Relaxed structures: Fm-3m CaF2(110) on P21/c La2Si2O7(011)

4 cells of CaF2(110) on 1 of La2Si2O7(011), with [001] along [100]; the film is strained by +2.9% and −0.1% in the plane and −1.4% along its normal. The learned potential PET-MAD placed the film on the substrate, for up to three pairs of terminations. DFT then relaxed up to 6 Å on each side of the interface, with the rest of the substrate held and the rest of the film rigid, and the same atoms of each slab alone.

The strained slab of Fm-3m CaF2(110) alone (40 Ca and 80 F atoms), relaxed in r2SCAN+rVV10:
120
Lattice="5.4243 0 0 -0.0936 15.7818 0 0 0 30.24" pbc="T T F"
F 0.141 0.836 6.617
F 3.014 0.83 6.617
F 0.12 4.781 6.616
F 2.987 4.775 6.615
F 0.094 8.727 6.617
F 2.967 8.72 6.617
F 0.072 12.672 6.617
F 2.942 12.666 6.616
Ca 4.277 2.806 6.771
Ca 4.254 6.75 6.771
Ca 4.231 10.696 6.771
Ca 4.207 14.641 6.771
Ca 1.577 0.833 8.43
Ca 1.554 4.778 8.431
Ca 1.53 8.724 8.43
Ca 1.507 12.669 8.431
F 0.23 2.805 8.527
F 2.9 2.807 8.527
F 0.207 6.75 8.527
F 2.877 6.752 8.527
F 0.183 10.695 8.527
F 2.853 10.697 8.527
F 0.16 14.641 8.527
F 2.83 14.643 8.527
F 0.208 0.835 10.386
F 2.947 0.832 10.386
Ca 4.277 2.806 10.42
F 0.184 4.781 10.387
F 2.923 4.777 10.386
Ca 4.254 6.752 10.42
F 0.16 8.726 10.386
F 2.899 8.723 10.386
Ca 4.23 10.697 10.42
F 0.137 12.671 10.386
F 2.877 12.668 10.386
Ca 4.207 14.643 10.42
Ca 1.577 0.834 12.283
F 0.224 2.805 12.283
F 2.905 2.809 12.282
Ca 1.553 4.78 12.283
F 0.2 6.751 12.283
F 2.882 6.754 12.282
Ca 1.53 8.725 12.283
F 0.177 10.696 12.283
F 2.859 10.699 12.282
Ca 1.506 12.671 12.283
F 0.153 14.641 12.283
F 2.835 14.645 12.282
F 0.205 0.836 14.175
F 2.947 0.832 14.175
Ca 4.277 2.807 14.175
F 0.182 4.781 14.175
F 2.924 4.778 14.175
Ca 4.254 6.753 14.175
F 0.158 8.727 14.175
F 2.901 8.723 14.175
Ca 4.23 10.698 14.175
F 0.135 12.672 14.175
F 2.877 12.669 14.175
Ca 4.207 14.643 14.175
Ca 1.577 0.834 16.067
F 0.224 2.805 16.067
F 2.905 2.809 16.067
Ca 1.553 4.78 16.067
F 0.2 6.751 16.067
F 2.882 6.754 16.067
Ca 1.53 8.725 16.067
F 0.177 10.696 16.067
F 2.859 10.699 16.067
Ca 1.506 12.671 16.067
F 0.153 14.641 16.067
F 2.835 14.645 16.067
F 0.205 0.836 17.959
F 2.947 0.832 17.96
Ca 4.277 2.807 17.96
F 0.182 4.781 17.959
F 2.924 4.778 17.96
Ca 4.254 6.753 17.96
F 0.158 8.727 17.959
F 2.901 8.723 17.96
Ca 4.23 10.698 17.96
F 0.135 12.672 17.959
F 2.877 12.669 17.96
Ca 4.207 14.643 17.96
Ca 1.577 0.835 19.824
Ca 1.553 4.78 19.824
Ca 1.53 8.725 19.824
Ca 1.507 12.671 19.824
F 0.224 2.804 19.862
F 2.91 2.807 19.863
F 0.2 6.749 19.862
F 2.886 6.752 19.863
F 0.177 10.695 19.862
F 2.863 10.698 19.863
F 0.153 14.64 19.862
F 2.84 14.643 19.863
F 0.196 0.833 21.719
F 2.954 0.83 21.718
F 0.172 4.779 21.719
F 2.93 4.776 21.718
F 0.149 8.724 21.719
F 2.907 8.721 21.718
F 0.126 12.669 21.719
F 2.883 12.667 21.718
Ca 4.277 2.804 21.82
Ca 4.254 6.749 21.82
Ca 4.23 10.695 21.82
Ca 4.207 14.64 21.82
Ca 1.576 0.83 23.468
Ca 1.553 4.775 23.468
Ca 1.529 8.721 23.468
Ca 1.506 12.666 23.468
F 0.293 2.8 23.645
F 2.838 2.807 23.642
F 0.27 6.745 23.645
F 2.815 6.753 23.642
F 0.247 10.691 23.645
F 2.791 10.698 23.642
F 0.223 14.636 23.645
F 2.768 14.643 23.642
